Relaxed surfaces of PtGeO4 (Cmmm)

Miller indices refer to the conventional cell with roughly a = 6.4 Å, b = 6.3 Å, c = 3.0 Å. A slab's termination, or an adsorbate's site, needn't be the most stable one. Unless it was free, the lattice is the bulk crystal's, which may come from another functional.

A (100) slab (5 Ge, 20 O and 5 Pt atoms), relaxed in r2SCAN:
30
Lattice="3.0289 0 0 0 6.3385 0 0 0 29.4402" pbc="T T F"
O 1.514 0 7.063
Pt 0 0 8.312
O 0 2.011 8.264
O 0 4.328 8.264
Ge 1.514 3.169 8.49
O 1.514 0 9.663
O 1.514 3.169 10.293
Ge 1.514 0 11.515
O 0 1.176 11.561
Pt 0 3.169 11.581
O 0 5.163 11.561
O 1.514 3.169 12.846
O 1.514 0 13.425
Pt 0 0 14.72
O 0 2 14.72
Ge 1.514 3.169 14.72
O 0 4.339 14.72
O 1.514 0 16.015
O 1.514 3.169 16.595
Ge 1.514 0 17.925
O 0 1.176 17.879
Pt 0 3.169 17.859
O 0 5.163 17.879
O 1.514 3.169 19.147
O 1.514 0 19.777
Ge 1.514 3.169 20.95
Pt 0 0 21.129
O 0 2.011 21.176
O 0 4.328 21.176
O 1.514 0 22.377

A (310) slab (6 Ge, 24 O and 6 Pt atoms), relaxed in r2SCAN with the first 16 atoms held:
36
Lattice="3.0289 0 0 0 10.0201 0 0 0 26.8129" pbc="T T F"
O 0 6.116 11.112
O 1.514 1.591 11.263
Ge 1.514 5.004 11.481
O 1.514 8.417 11.7
O 0 3.892 11.851
Pt 0 1.997 12.482
O 0 0.101 13.112
O 1.514 5.597 13.264
Ge 1.514 9.01 13.482
O 1.514 2.402 13.7
O 0 7.898 13.852
Pt 0 6.002 14.483
O 0 4.107 15.113
O 1.514 9.603 15.265
Ge 1.514 2.995 15.483
O 1.514 6.408 15.701
O 0 7.993 6.907
O 1.514 3.563 7.258
Ge 1.514 7.082 7.502
O 0 5.833 7.761
Pt 0 3.986 8.429
O 0 2.035 9.001
O 1.514 7.617 9.256
Ge 1.514 1.042 9.558
O 1.514 4.417 9.704
O 0 9.862 9.712
Pt 0 8.003 10.478
O 0 1.882 15.759
Pt 0 0.025 16.494
O 0 8.209 17.214
O 1.514 3.469 17.303
Ge 1.514 6.963 17.452
O 1.514 0.457 17.662
O 0 6.061 18.073
Pt 0 3.287 18.552
O 1.514 3.146 19.716
